Relaxed structures: Fr2SiCl6

In Fr2SiCl6, one Cl atom in 24 was replaced by S, Se or I. All runs used one cell of 36 atoms, in which the atoms and the lattice relaxed.

Fr2SiCl6 (Fm-3m), relaxed in HSE06:
{"group": "Fm-3m", "cell": {"a": 10.612}, "sites": [["Cl", "24e", 0, 0, 0.2095], ["Fr", "8c", 0.25, 0.25, 0.25], ["Si", "4a", 0, 0, 0]]}

S substituting for Cl in Fr2SiCl6 (Fm-3m), 1 in 24, spin-polarized, relaxed in r2SCAN:
{"group": "P4mm", "cell": {"a": 10.504, "c": 10.438}, "sites": [["Cl", "1a", 0, 0, 0.2135], ["Cl", "1a", 0, 0, 0.7854], ["Cl", "1b", 0.5, 0.5, 0.7882], ["Cl", "2c", 0, 0.5, 0.2863], ["Cl", "2c", 0, 0.5, 0.7139], ["Cl", "4e", 0, 0.2126, 0.9995], ["Cl", "4e", 0, 0.2871, 0.5002], ["Cl", "4f", 0.2127, 0.5, 0.4998], ["Cl", "4f", 0.2846, 0.5, 0], ["Fr", "4d", 0.2483, 0.2483, 0.2502], ["Fr", "4d", 0.25, 0.25, 0.7502], ["S", "1b", 0.5, 0.5, 0.2117], ["Si", "1a", 0, 0, 0.9992], ["Si", "1b", 0.5, 0.5, 0.0014], ["Si", "2c", 0, 0.5, 0.5001]]}

S substituting for Cl in Fr2SiCl6 (Fm-3m), 1 in 24, spin-polarized, relaxed in HSE06:
{"group": "P4mm", "cell": {"a": 10.649, "c": 10.575}, "sites": [["Cl", "1a", 0, 0, 0.2096], ["Cl", "1a", 0, 0, 0.7892], ["Cl", "1b", 0.5, 0.5, 0.7916], ["Cl", "2c", 0, 0.5, 0.2901], ["Cl", "2c", 0, 0.5, 0.71], ["Cl", "4e", 0, 0.2087, 0.9994], ["Cl", "4e", 0, 0.2911, 0.5002], ["Cl", "4f", 0.2088, 0.5, 0.5], ["Cl", "4f", 0.2889, 0.5, 0.0001], ["Fr", "4d", 0.2481, 0.2481, 0.2502], ["Fr", "4d", 0.2501, 0.2501, 0.7503], ["S", "1b", 0.5, 0.5, 0.2086], ["Si", "1a", 0, 0, 0.9991], ["Si", "1b", 0.5, 0.5, 0.001], ["Si", "2c", 0, 0.5, 0.5001]]}

Se substituting for Cl in Fr2SiCl6 (Fm-3m), 1 in 24, spin-polarized, relaxed in r2SCAN:
{"group": "P4mm", "cell": {"a": 10.547, "c": 10.397}, "sites": [["Cl", "1a", 0, 0, 0.2125], ["Cl", "1a", 0, 0, 0.7828], ["Cl", "1b", 0.5, 0.5, 0.7882], ["Cl", "2c", 0, 0.5, 0.2851], ["Cl", "2c", 0, 0.5, 0.7142], ["Cl", "4e", 0, 0.2117, 0.9973], ["Cl", "4e", 0, 0.2877, 0.5004], ["Cl", "4f", 0.2118, 0.5, 0.4995], ["Cl", "4f", 0.2854, 0.5, 0.0007], ["Fr", "4d", 0.2456, 0.2456, 0.25], ["Fr", "4d", 0.2507, 0.2507, 0.7498], ["Se", "1b", 0.5, 0.5, 0.2291], ["Si", "1a", 0, 0, 0.9968], ["Si", "1b", 0.5, 0.5, 0.002], ["Si", "2c", 0, 0.5, 0.4997]]}

Se substituting for Cl in Fr2SiCl6 (Fm-3m), 1 in 24, spin-polarized, relaxed in PBEsol:
{"group": "P4mm", "cell": {"a": 10.385, "c": 10.273}, "sites": [["Cl", "1a", 0, 0, 0.215], ["Cl", "1a", 0, 0, 0.7815], ["Cl", "1b", 0.5, 0.5, 0.7855], ["Cl", "2c", 0, 0.5, 0.2833], ["Cl", "2c", 0, 0.5, 0.7162], ["Cl", "4e", 0, 0.2143, 0.9983], ["Cl", "4e", 0, 0.2853, 0.5001], ["Cl", "4f", 0.2144, 0.5, 0.4993], ["Cl", "4f", 0.283, 0.5, 0.0002], ["Fr", "4d", 0.2465, 0.2465, 0.2501], ["Fr", "4d", 0.2502, 0.2502, 0.7498], ["Se", "1b", 0.5, 0.5, 0.2301], ["Si", "1a", 0, 0, 0.9977], ["Si", "1b", 0.5, 0.5, 0.0013], ["Si", "2c", 0, 0.5, 0.4997]]}

Se substituting for Cl in Fr2SiCl6 (Fm-3m), 1 in 24, spin-polarized, relaxed in HSE06:
{"group": "P4mm", "cell": {"a": 10.69, "c": 10.544}, "sites": [["Cl", "1a", 0, 0, 0.2083], ["Cl", "1a", 0, 0, 0.7864], ["Cl", "1b", 0.5, 0.5, 0.7914], ["Cl", "2c", 0, 0.5, 0.2895], ["Cl", "2c", 0, 0.5, 0.7105], ["Cl", "4e", 0, 0.2081, 0.9974], ["Cl", "4e", 0, 0.2917, 0.5003], ["Cl", "4f", 0.2078, 0.5, 0.4997], ["Cl", "4f", 0.2897, 0.5, 0.0006], ["Fr", "4d", 0.2456, 0.2456, 0.2501], ["Fr", "4d", 0.2508, 0.2508, 0.7498], ["Se", "1b", 0.5, 0.5, 0.2249], ["Si", "1a", 0, 0, 0.9966], ["Si", "1b", 0.5, 0.5, 0.0013], ["Si", "2c", 0, 0.5, 0.5]]}

I substituting for Cl in Fr2SiCl6 (Fm-3m), 1 in 24, relaxed in r2SCAN:
{"group": "P4mm", "cell": {"a": 10.606, "c": 10.422}, "sites": [["Cl", "1a", 0, 0, 0.2094], ["Cl", "1a", 0, 0, 0.781], ["Cl", "1b", 0.5, 0.5, 0.7816], ["Cl", "2c", 0, 0.5, 0.2872], ["Cl", "2c", 0, 0.5, 0.7161], ["Cl", "4e", 0, 0.2105, 0.9953], ["Cl", "4e", 0, 0.2884, 0.5017], ["Cl", "4f", 0.2097, 0.5, 0.5012], ["Cl", "4f", 0.2895, 0.5, 0.9973], ["Fr", "4d", 0.2431, 0.2431, 0.2504], ["Fr", "4d", 0.2503, 0.2503, 0.7481], ["I", "1b", 0.5, 0.5, 0.2543], ["Si", "1a", 0, 0, 0.9942], ["Si", "1b", 0.5, 0.5, 0.9935], ["Si", "2c", 0, 0.5, 0.5018]]}

I substituting for Cl in Fr2SiCl6 (Fm-3m), 1 in 24, relaxed in PBEsol:
{"group": "P4mm", "cell": {"a": 10.447, "c": 10.294}, "sites": [["Cl", "1a", 0, 0, 0.2118], ["Cl", "1a", 0, 0, 0.7793], ["Cl", "1b", 0.5, 0.5, 0.7805], ["Cl", "2c", 0, 0.5, 0.2848], ["Cl", "2c", 0, 0.5, 0.7175], ["Cl", "4e", 0, 0.2132, 0.9957], ["Cl", "4e", 0, 0.2861, 0.5013], ["Cl", "4f", 0.2124, 0.5, 0.5006], ["Cl", "4f", 0.2871, 0.5, 0.9979], ["Fr", "4d", 0.2433, 0.2433, 0.2503], ["Fr", "4d", 0.2503, 0.2503, 0.7482], ["I", "1b", 0.5, 0.5, 0.2552], ["Si", "1a", 0, 0, 0.9947], ["Si", "1b", 0.5, 0.5, 0.9951], ["Si", "2c", 0, 0.5, 0.5012]]}
